Relaxed structures: Cmce BaSiN2(010) on I-42d CuGaSe2(110)

2 cells of BaSiN2(010) on 2 of CuGaSe2(110), with [001] along [1-10]; the film is strained by +4.5% and −1.4% in the plane and −1.3% along its normal. The learned potential PET-MAD placed the film on the substrate, for up to three pairs of terminations. DFT then relaxed up to 6 Å on each side of the interface, with the rest of the substrate held and the rest of the film rigid, and the same atoms of each slab alone.

The interface (32 Ba, 24 Cu, 24 Ga, 64 N, 48 Se and 32 Si atoms), relaxed in r2SCAN+rVV10:
224
Lattice="4.6083 6.4309 0 -8.9742 6.4309 0 0 0 60.48" pbc="T T F"
Se -3.401 2.473 7.435
Se -5.584 8.904 7.435
Se -7.938 5.701 7.777
Se -1.146 5.7 7.777
Cu -1.494 3.41 8.381
Ga -5.898 6.819 8.355
Ga 0.893 6.819 8.355
Cu -3.676 9.841 8.381
Cu -6.474 9.459 9.577
Cu 0.317 9.459 9.577
Se 0.098 2.423 9.79
Se -4.485 5.522 9.785
Se 2.306 5.522 9.785
Ga -2.25 6.434 9.775
Ga 4.541 6.435 9.775
Se -2.085 8.853 9.79
Ga -1.067 3.226 11.745
Cu -5.586 6.423 11.73
Cu 1.205 6.423 11.73
Se -5.537 8.832 11.721
Se 1.254 8.832 11.721
Ga -3.25 9.657 11.745
Se -7.863 5.647 11.765
Se -1.071 5.647 11.765
Cu 0 0 13.724
Se 0.021 2.399 13.739
Ga -4.487 3.215 13.724
Ga 2.304 3.215 13.724
Se -4.448 5.639 13.708
Se 2.343 5.639 13.708
Cu -2.183 6.431 13.724
Se -2.161 8.83 13.739
Se -3.356 2.424 15.717
Cu -1.091 3.215 15.702
Se -1.07 5.615 15.686
Ga -5.579 6.431 15.702
Ga 1.213 6.431 15.702
Se -5.539 8.855 15.717
Cu -3.274 9.646 15.702
Se -3.253 12.045 15.686
Ga 0 0 17.68
Se 0.039 2.424 17.664
Cu -4.487 3.215 17.68
Cu 2.304 3.215 17.68
Se -4.466 5.615 17.695
Se 2.326 5.615 17.695
Ga -2.183 6.431 17.68
Se -2.144 8.855 17.664
Se -5.557 8.83 19.642
Se 1.234 8.83 19.642
Ga -1.091 3.215 19.657
Se -7.843 5.639 19.673
Se -1.052 5.639 19.673
Cu -5.579 6.431 19.657
Cu 1.213 6.431 19.657
Ga -3.274 9.646 19.657
Cu 0 0 21.635
Ga -4.487 3.215 21.635
Ga 2.304 3.215 21.635
Se -4.448 5.639 21.62
Se 2.343 5.639 21.62
Cu -2.183 6.431 21.635
Se 0.021 2.399 21.651
Se -2.161 8.83 21.651
Se -3.356 2.424 23.629
Cu -1.091 3.215 23.613
Se -1.07 5.615 23.598
Ga -5.579 6.431 23.613
Ga 1.213 6.431 23.613
Se -5.539 8.855 23.629
Cu -3.274 9.646 23.613
Se -3.253 12.045 23.598
Se 0.04 2.432 25.565
Se -4.419 5.598 25.593
Se 2.37 5.57 25.592
Ga -8.952 6.447 25.581
Ga -2.141 6.455 25.593
Se -2.169 8.872 25.585
Cu -6.655 9.592 25.655
Cu 0.115 9.608 25.748
Ga -1.186 3.168 27.544
Se -0.968 5.603 27.554
Se -5.565 8.636 27.584
Se 1.278 8.559 27.595
Ga -3.351 9.585 27.616
Se -3.258 12.045 27.586
Cu -5.451 6.131 27.733
Cu 1.505 6.065 27.801
Ga -4.961 3.761 28.439
Ga 1.937 3.721 28.728
Cu 4.085 6.646 28.946
Cu -2.446 6.699 29.026
Se -0.007 2.491 29.552
Se -2.171 8.953 29.616
Se -4.34 5.642 29.829
Se 2.302 5.648 30.048
Ba -4.577 7.82 32.441
Ba 0.207 0.3 32.483
Ba -4.315 3.529 32.479
Ba -0.132 4.593 32.451
N -1.896 2.129 33.222
N 1.962 2.753 33.219
N -6.382 5.348 33.241
N -2.535 5.976 33.234
N 2.34 5.66 33.488
N 0.089 7.258 33.46
N -2.151 8.875 33.495
N -4.392 10.487 33.463
Si 2.925 4.101 33.849
Si 1.746 7.216 33.849
Si -1.564 7.319 33.86
Si -2.738 10.432 33.864
Si 1.649 2.328 34.904
Si -1.587 2.558 34.903
Si -2.842 5.544 34.915
Si -6.073 5.777 34.917
N 0.031 2.444 35.444
N -2.215 4.049 35.455
N -4.457 5.659 35.467
N -6.703 7.268 35.464
N 2.618 3.678 35.562
N -1.867 6.891 35.574
N 2.05 7.639 35.564
N -2.437 10.856 35.579
Ba 0.387 5.311 36.165
Ba 4.278 6.002 36.171
Ba -4.099 8.528 36.169
Ba -0.208 9.217 36.173
Ba -1.935 2.055 38.153
Ba 1.997 2.831 38.157
Ba -6.423 5.27 38.153
Ba -2.49 6.047 38.157
N 0.333 0.497 38.803
N -4.154 3.713 38.803
N -0.272 4.392 38.803
N -4.759 7.607 38.803
N 2.334 5.664 38.931
N 0.086 7.267 38.931
N -2.153 8.88 38.931
N -4.402 10.482 38.931
Si 3.966 5.568 39.44
Si 0.701 5.752 39.439
Si -0.521 8.784 39.44
Si -3.786 8.968 39.439
Si 0.641 0.929 40.498
Si -0.583 3.963 40.499
Si -3.846 4.144 40.498
Si -5.07 7.178 40.499
N 0.023 2.443 41.003
N -2.215 4.06 41.011
N -4.464 5.658 41.003
N -6.702 7.275 41.011
N 0.393 5.321 41.135
N 4.279 5.998 41.135
N -4.094 8.536 41.135
N -0.208 9.214 41.135
Ba 2.61 3.666 41.785
Ba -1.877 6.881 41.785
Ba 2.056 7.656 41.784
Ba -2.431 10.872 41.784
Ba 0.308 0.447 43.763
Ba -4.179 3.663 43.763
Ba -0.247 4.439 43.766
Ba -4.734 7.654 43.766
N -1.91 2.105 44.413
N 1.971 2.784 44.412
N -6.397 5.32 44.413
N -2.516 5.999 44.412
N 2.329 5.659 44.541
N 0.091 7.272 44.541
N -2.158 8.874 44.541
N -4.397 10.487 44.541
Si 2.945 4.145 45.049
Si 1.723 7.176 45.049
Si -1.542 7.36 45.049
Si -2.764 10.392 45.049
Si 1.66 2.355 46.109
Si -1.603 2.537 46.108
Si -2.827 5.57 46.109
Si -6.09 5.752 46.108
N 0.029 2.452 46.621
N -2.221 4.051 46.613
N -4.458 5.668 46.621
N -6.708 7.266 46.613
N 2.636 3.713 46.744
N -1.851 6.929 46.744
N 2.035 7.606 46.745
N -2.452 10.821 46.745
Ba 0.367 5.273 47.394
Ba 4.3 6.048 47.393
Ba -4.12 8.489 47.394
Ba -0.187 9.264 47.393
Ba -1.923 2.093 49.366
Ba 1.992 2.814 49.373
Ba -6.41 5.308 49.366
Ba -2.495 6.029 49.373
N 0.324 0.495 50.017
N -4.163 3.711 50.017
N -0.259 4.42 50.019
N -4.746 7.635 50.019
N 2.337 5.671 50.129
N 0.093 7.279 50.129
N -2.15 8.886 50.129
N -4.394 10.495 50.129
Si 3.96 5.567 50.651
Si 0.715 5.778 50.652
Si -0.527 8.782 50.651
Si -3.772 8.993 50.652
Si 0.623 0.911 51.724
Si -0.558 4.003 51.725
Si -3.864 4.126 51.724
Si -5.045 7.218 51.725
N 0.028 2.455 52.167
N -2.211 4.067 52.167
N -4.459 5.67 52.167
N -6.699 7.282 52.167
N 0.412 5.36 52.348
N 4.26 5.985 52.349
N -4.075 8.576 52.348
N -0.227 9.2 52.349
Ba 2.495 3.521 52.989
Ba -1.992 6.736 52.989
Ba 2.183 7.826 52.992
Ba -2.304 11.041 52.992

The strained slab of Cmce BaSiN2(010) alone (32 Ba, 64 N and 32 Si atoms), relaxed in r2SCAN+rVV10:
128
Lattice="4.6083 6.4309 0 -8.9742 6.4309 0 0 0 33.6" pbc="T T F"
Ba 0.209 0.314 6.668
Ba -4.278 3.529 6.667
Ba -0.14 4.567 6.667
Ba -4.627 7.783 6.667
N -1.891 2.122 7.226
N 1.959 2.759 7.226
N -6.378 5.338 7.226
N -2.528 5.974 7.226
N 2.339 5.656 7.425
N 0.095 7.263 7.428
N -2.148 8.871 7.425
N -4.392 10.479 7.428
Si 2.931 4.114 7.856
Si 1.746 7.197 7.856
Si -1.556 7.33 7.856
Si -2.741 10.412 7.856
Si 1.658 2.34 8.926
Si -1.592 2.542 8.926
Si -2.829 5.556 8.926
Si -6.079 5.757 8.926
N 0.033 2.444 9.441
N -2.213 4.048 9.437
N -4.454 5.659 9.442
N -6.7 7.263 9.438
N 2.629 3.693 9.566
N -1.858 6.909 9.566
N 2.048 7.618 9.566
N -2.439 10.833 9.566
Ba 0.378 5.295 10.227
Ba 4.297 6.015 10.227
Ba -4.109 8.511 10.227
Ba -0.19 9.231 10.227
Ba -1.933 2.051 12.184
Ba 2 2.828 12.187
Ba -6.42 5.267 12.184
Ba -2.487 6.043 12.187
N 0.336 0.494 12.834
N -4.151 3.709 12.834
N -0.269 4.388 12.833
N -4.756 7.604 12.833
N 2.337 5.661 12.962
N 0.088 7.263 12.961
N -2.15 8.876 12.962
N -4.399 10.479 12.961
Si 3.969 5.565 13.47
Si 0.704 5.749 13.47
Si -0.518 8.78 13.47
Si -3.783 8.964 13.47
Si 0.643 0.925 14.529
Si -0.58 3.959 14.53
Si -3.844 4.141 14.529
Si -5.068 7.175 14.53
N 0.026 2.439 15.034
N -2.212 4.056 15.042
N -4.461 5.655 15.034
N -6.699 7.272 15.042
N 0.396 5.317 15.165
N 4.281 5.995 15.166
N -4.091 8.533 15.165
N -0.206 9.21 15.166
Ba 2.613 3.662 15.815
Ba -1.874 6.878 15.815
Ba 2.059 7.653 15.814
Ba -2.428 10.868 15.814
Ba 0.311 0.444 17.793
Ba -4.176 3.659 17.793
Ba -0.244 4.436 17.796
Ba -4.731 7.651 17.796
N -1.908 2.101 18.443
N 1.974 2.78 18.443
N -6.395 5.317 18.443
N -2.513 5.996 18.443
N 2.332 5.655 18.571
N 0.093 7.268 18.571
N -2.155 8.871 18.571
N -4.394 10.484 18.571
Si 2.947 4.141 19.079
Si 1.726 7.173 19.079
Si -1.54 7.357 19.079
Si -2.762 10.388 19.079
Si 1.663 2.351 20.139
Si -1.6 2.533 20.138
Si -2.824 5.567 20.139
Si -6.087 5.749 20.138
N -2.218 4.047 20.643
N -6.705 7.262 20.643
N 0.032 2.449 20.651
N -4.456 5.664 20.651
N 2.639 3.71 20.774
N -1.848 6.925 20.774
N 2.038 7.602 20.775
N -2.449 10.818 20.775
Ba 0.369 5.27 21.424
Ba 4.302 6.045 21.423
Ba -4.118 8.485 21.424
Ba -0.185 9.26 21.423
Ba -1.92 2.089 23.396
Ba 1.995 2.81 23.403
Ba -6.407 5.305 23.396
Ba -2.492 6.026 23.403
N 0.327 0.492 24.047
N -4.16 3.707 24.047
N -0.256 4.416 24.049
N -4.743 7.632 24.049
N 2.34 5.667 24.159
N 0.096 7.276 24.159
N -2.147 8.883 24.159
N -4.391 10.491 24.159
Si 3.963 5.563 24.681
Si 0.718 5.774 24.683
Si -0.524 8.779 24.681
Si -3.769 8.99 24.683
Si 0.625 0.907 25.754
Si -0.555 3.999 25.755
Si -3.862 4.123 25.754
Si -5.042 7.215 25.755
N 0.031 2.451 26.197
N -2.209 4.063 26.197
N -4.456 5.667 26.197
N -6.696 7.279 26.197
N 0.415 5.357 26.379
N 4.263 5.981 26.379
N -4.072 8.572 26.379
N -0.224 9.197 26.379
Ba 2.497 3.517 27.019
Ba -1.99 6.732 27.019
Ba 2.186 7.822 27.022
Ba -2.301 11.038 27.022
